Relaxed surfaces of Bi4InS7 (Cm)

Miller indices refer to the conventional cell with roughly a = 13.3 Å, b = 4.0 Å, c = 12.0 Å, beta = 104.6°. A slab's termination, or an adsorbate's site, needn't be the most stable one. Unless it was free, the lattice is the bulk crystal's, which may come from another functional.

A (001) slab (4 Bi, 1 In and 7 S atoms), relaxed in RPBE with the first 7 atoms held:
12
Lattice="4.1162 0 0 -2.0581 6.7983 0 0 0 24.8593" pbc="T T F"
S 0 1.109 5.932
Bi 2.058 2.793 6.824
S 0 4.705 7.733
Bi 2.058 6.606 8.272
S 2.058 1.607 9.128
S 2.058 5.985 11.371
Bi 0 4.303 12.055
S 2.058 2.252 13.206
In 0 0.349 13.902
S 0 5.266 14.501
Bi 2.058 3.168 15.655
S 0 1.579 16.4

A (001) slab (4 Bi, 1 In and 7 S atoms), relaxed in RPBE with the first 7 atoms held:
12
Lattice="4.1162 0 0 -2.0581 6.7983 0 0 0 24.8593" pbc="T T F"
S 0 1.602 5.974
Bi 2.058 3.199 6.703
S 0 5.296 7.861
In 0 0.369 8.473
S 2.058 2.304 9.158
Bi 0 4.303 10.305
S 2.058 5.985 10.989
S 2.058 2.43 13.028
Bi 0 0.531 13.906
S 0 5.645 14.79
Bi 2.058 3.549 15.358
S 0 1.897 16.221

A (001) slab with O added as an adsorbate (8 Bi, 2 In, 1 O and 14 S atoms), relaxed in RPBE with the first 14 atoms held:
25
Lattice="2.0581 6.7983 0 -8.2324 0 0 0 0 24.8593" pbc="T T F"
S -4.116 1.602 5.974
S 0 1.602 5.974
Bi -6.174 3.199 6.703
Bi -2.058 3.199 6.703
S -4.116 5.296 7.861
S 0 5.296 7.861
In -4.116 0.369 8.473
In 0 0.369 8.473
S -6.174 2.304 9.158
S -2.058 2.304 9.158
Bi -4.116 4.303 10.305
Bi 0 4.303 10.305
S -6.174 5.985 10.989
S -2.058 5.985 10.989
S -5.848 2.239 13.173
S -2.027 2.258 13.307
Bi -8.07 0.471 13.904
S 0.468 5.038 13.951
Bi -4.102 0.339 14.111
S -4.123 5.454 14.905
O -0.693 5.265 15.122
Bi -6.05 3.424 15.476
Bi -2.065 3.279 15.682
S 0.053 1.662 16.302
S -4.127 1.573 16.436

A (001) slab with O added as an adsorbate (8 Bi, 2 In, 1 O and 14 S atoms), relaxed in RPBE with the first 14 atoms held:
25
Lattice="2.0581 6.7983 0 -8.2324 0 0 0 0 24.8593" pbc="T T F"
S -4.116 1.602 5.974
S 0 1.602 5.974
Bi -6.174 3.199 6.703
Bi -2.058 3.199 6.703
S -4.116 5.296 7.861
S 0 5.296 7.861
In -4.116 0.369 8.473
In 0 0.369 8.473
S -6.174 2.304 9.158
S -2.058 2.304 9.158
Bi -4.116 4.303 10.305
Bi 0 4.303 10.305
S -6.174 5.985 10.989
S -2.058 5.985 10.989
S -6.494 2.399 12.964
O -2.018 1.535 13.127
S -2.14 3.186 13.063
Bi -0.06 0.486 13.899
Bi -4.181 0.449 13.981
S -4.104 5.739 15.036
S -0.208 5.795 15.165
Bi -6.358 3.496 15.299
Bi -2.186 3.814 15.64
S -0.116 1.919 16.159
S -4.279 1.983 16.157

A (001) slab (8 Bi, 2 In and 14 S atoms), relaxed in RPBE with the first 14 atoms held:
24
Lattice="2.0581 6.7983 0 -8.2324 0 0 0 0 24.8593" pbc="T T F"
S -4.116 1.109 5.932
S 0 1.109 5.932
Bi -6.174 2.793 6.824
Bi -2.058 2.793 6.824
S -4.116 4.705 7.733
S 0 4.705 7.733
Bi -6.174 6.606 8.272
Bi -2.058 6.606 8.272
S -6.174 1.607 9.128
S -2.058 1.607 9.128
S -6.174 5.985 11.371
S -2.058 5.985 11.371
Bi -4.116 4.303 12.055
Bi 0 4.303 12.055
S -2.219 2.2 13.23
S -6.083 2.365 13.272
In -4.138 0.391 13.827
In -0.011 0.348 14.092
S -0.209 5.173 14.503
S -3.895 5.328 14.452
Bi -2.051 3.273 15.616
Bi -6.125 3.172 15.783
S -4.189 1.397 16.252
S 0.06 1.933 16.73

A (001) slab (8 Bi, 2 In and 14 S atoms), relaxed in RPBE with the first 14 atoms held:
24
Lattice="2.0581 6.7983 0 -8.2324 0 0 0 0 24.8593" pbc="T T F"
S -4.116 1.602 5.974
S 0 1.602 5.974
Bi -6.174 3.199 6.703
Bi -2.058 3.199 6.703
S -4.116 5.296 7.861
S 0 5.296 7.861
In -4.116 0.369 8.473
In 0 0.369 8.473
S -6.174 2.304 9.158
S -2.058 2.304 9.158
Bi -4.116 4.303 10.305
Bi 0 4.303 10.305
S -6.174 5.985 10.989
S -2.058 5.985 10.989
S -6.596 2.447 13.058
S -2.494 2.447 13.052
Bi -0.294 0.538 13.925
Bi -4.407 0.552 13.92
S -0.425 5.644 14.824
S -4.556 5.651 14.843
Bi -6.493 3.569 15.391
Bi -2.375 3.559 15.39
S -4.509 1.893 16.237
S -0.405 1.89 16.236

A (001) slab with CO added as an adsorbate (8 Bi, 1 C, 2 In, 1 O and 14 S atoms), relaxed in RPBE with the first 14 atoms held:
26
Lattice="2.0581 6.7983 0 -8.2324 0 0 0 0 24.8593" pbc="T T F"
S -4.116 1.109 5.932
S 0 1.109 5.932
Bi -6.174 2.793 6.824
Bi -2.058 2.793 6.824
S -4.116 4.705 7.733
S 0 4.705 7.733
Bi -6.174 6.606 8.272
Bi -2.058 6.606 8.272
S -6.174 1.607 9.128
S -2.058 1.607 9.128
S -6.174 5.985 11.371
S -2.058 5.985 11.371
Bi -4.116 4.303 12.055
Bi 0 4.303 12.055
S -6.331 2.186 13.23
S -1.974 2.354 13.27
In -0.031 0.401 13.822
In -4.139 0.336 14.118
S -4.33 5.16 14.504
S 0.228 5.325 14.45
Bi -6.177 3.271 15.614
Bi -2.015 3.179 15.778
S -0.084 1.393 16.254
S -4.051 1.942 16.741
C 1.495 4.989 19.059
O 1.65 5.526 20.051

A (001) slab with CO added as an adsorbate (8 Bi, 1 C, 2 In, 1 O and 14 S atoms), relaxed in RPBE with the first 14 atoms held:
26
Lattice="2.0581 6.7983 0 -8.2324 0 0 0 0 24.8593" pbc="T T F"
S -4.116 1.602 5.974
S 0 1.602 5.974
Bi -6.174 3.199 6.703
Bi -2.058 3.199 6.703
S -4.116 5.296 7.861
S 0 5.296 7.861
In -4.116 0.369 8.473
In 0 0.369 8.473
S -6.174 2.304 9.158
S -2.058 2.304 9.158
Bi -4.116 4.303 10.305
Bi 0 4.303 10.305
S -6.174 5.985 10.989
S -2.058 5.985 10.989
S -5.775 2.45 13.03
S -1.649 2.456 13.05
Bi -3.85 0.547 13.904
Bi -7.979 0.566 13.904
S -3.697 5.644 14.806
S 0.403 5.661 14.821
Bi -5.89 3.569 15.363
Bi -1.779 3.58 15.393
S -3.753 1.898 16.222
S 0.384 1.897 16.225
C -1.793 4.982 18.951
O -1.818 5.541 19.943

A (001) slab with H added as an adsorbate (8 Bi, 1 H, 2 In and 14 S atoms), relaxed in RPBE with the first 14 atoms held:
25
Lattice="2.0581 6.7983 0 -8.2324 0 0 0 0 24.8593" pbc="T T F"
S -4.116 1.109 5.932
S 0 1.109 5.932
Bi -6.174 2.793 6.824
Bi -2.058 2.793 6.824
S -4.116 4.705 7.733
S 0 4.705 7.733
Bi -6.174 6.606 8.272
Bi -2.058 6.606 8.272
S -6.174 1.607 9.128
S -2.058 1.607 9.128
S -6.174 5.985 11.371
S -2.058 5.985 11.371
Bi -4.116 4.303 12.055
Bi 0 4.303 12.055
S -2.116 2.311 13.166
S -6.113 2.398 13.282
In -4.081 0.42 13.879
In -0.004 0.39 13.943
S -0.116 5.184 14.514
S -3.975 5.193 14.578
Bi -2.115 3.351 15.546
Bi -6.02 3.319 15.707
S -4.118 1.633 16.403
S 0.154 1.828 16.94
H 0.166 2.7 17.99

A (001) slab with H added as an adsorbate (8 Bi, 1 H, 2 In and 14 S atoms), relaxed in RPBE with the first 14 atoms held:
25
Lattice="2.0581 6.7983 0 -8.2324 0 0 0 0 24.8593" pbc="T T F"
S -4.116 1.602 5.974
S 0 1.602 5.974
Bi -6.174 3.199 6.703
Bi -2.058 3.199 6.703
S -4.116 5.296 7.861
S 0 5.296 7.861
In -4.116 0.369 8.473
In 0 0.369 8.473
S -6.174 2.304 9.158
S -2.058 2.304 9.158
Bi -4.116 4.303 10.305
Bi 0 4.303 10.305
S -6.174 5.985 10.989
S -2.058 5.985 10.989
S -1.899 1.543 13.369
S -6.092 1.557 13.404
Bi -2.125 6.396 13.918
Bi -6.058 6.575 13.964
S -3.945 4.557 14.716
S 0.089 4.629 14.956
Bi -2.104 2.573 15.724
Bi -6.058 2.471 15.873
H 0.06 5.267 16.152
S -4.036 0.851 16.53
S 0.118 0.9 16.52

A (001) slab with CO2H added as an adsorbate (8 Bi, 1 C, 1 H, 2 In, 2 O and 14 S atoms), relaxed in RPBE with the first 14 atoms held:
28
Lattice="2.0581 6.7983 0 -8.2324 0 0 0 0 24.8593" pbc="T T F"
S -4.116 1.109 5.932
S 0 1.109 5.932
Bi -6.174 2.793 6.824
Bi -2.058 2.793 6.824
S -4.116 4.705 7.733
S 0 4.705 7.733
Bi -6.174 6.606 8.272
Bi -2.058 6.606 8.272
S -6.174 1.607 9.128
S -2.058 1.607 9.128
S -6.174 5.985 11.371
S -2.058 5.985 11.371
Bi -4.116 4.303 12.055
Bi 0 4.303 12.055
S -6.273 2.105 12.993
S -2.05 2.272 13.231
In 0.052 0.453 13.726
In -4.253 0.493 13.868
S -4.183 5.351 14.449
S 0.111 5.391 14.432
Bi -2.104 3.133 15.755
Bi -6.374 3.335 15.817
S -0.036 1.441 16.165
S -4.117 1.616 16.406
C 0.768 4.207 17.885
O -0.443 4.251 18.073
O -6.583 4.697 18.803
H 1.124 5.057 19.556

A (001) slab with OH added as an adsorbate (8 Bi, 1 H, 2 In, 1 O and 14 S atoms), relaxed in RPBE with the first 14 atoms held:
26
Lattice="2.0581 6.7983 0 -8.2324 0 0 0 0 24.8593" pbc="T T F"
S -4.116 1.109 5.932
S 0 1.109 5.932
Bi -6.174 2.793 6.824
Bi -2.058 2.793 6.824
S -4.116 4.705 7.733
S 0 4.705 7.733
Bi -6.174 6.606 8.272
Bi -2.058 6.606 8.272
S -6.174 1.607 9.128
S -2.058 1.607 9.128
S -6.174 5.985 11.371
S -2.058 5.985 11.371
Bi -4.116 4.303 12.055
Bi 0 4.303 12.055
S -6.075 2.17 13.085
S -2.086 2.208 13.203
In -4.197 0.434 13.785
In -8.08 0.486 13.816
S -4.019 5.373 14.446
S -0.13 5.356 14.429
Bi -2.023 3.186 15.621
Bi -6.137 3.228 16.071
S -4.09 1.439 16.216
S 0.019 1.572 16.368
O -5.999 3.751 18.139
H -6.235 3.019 18.735
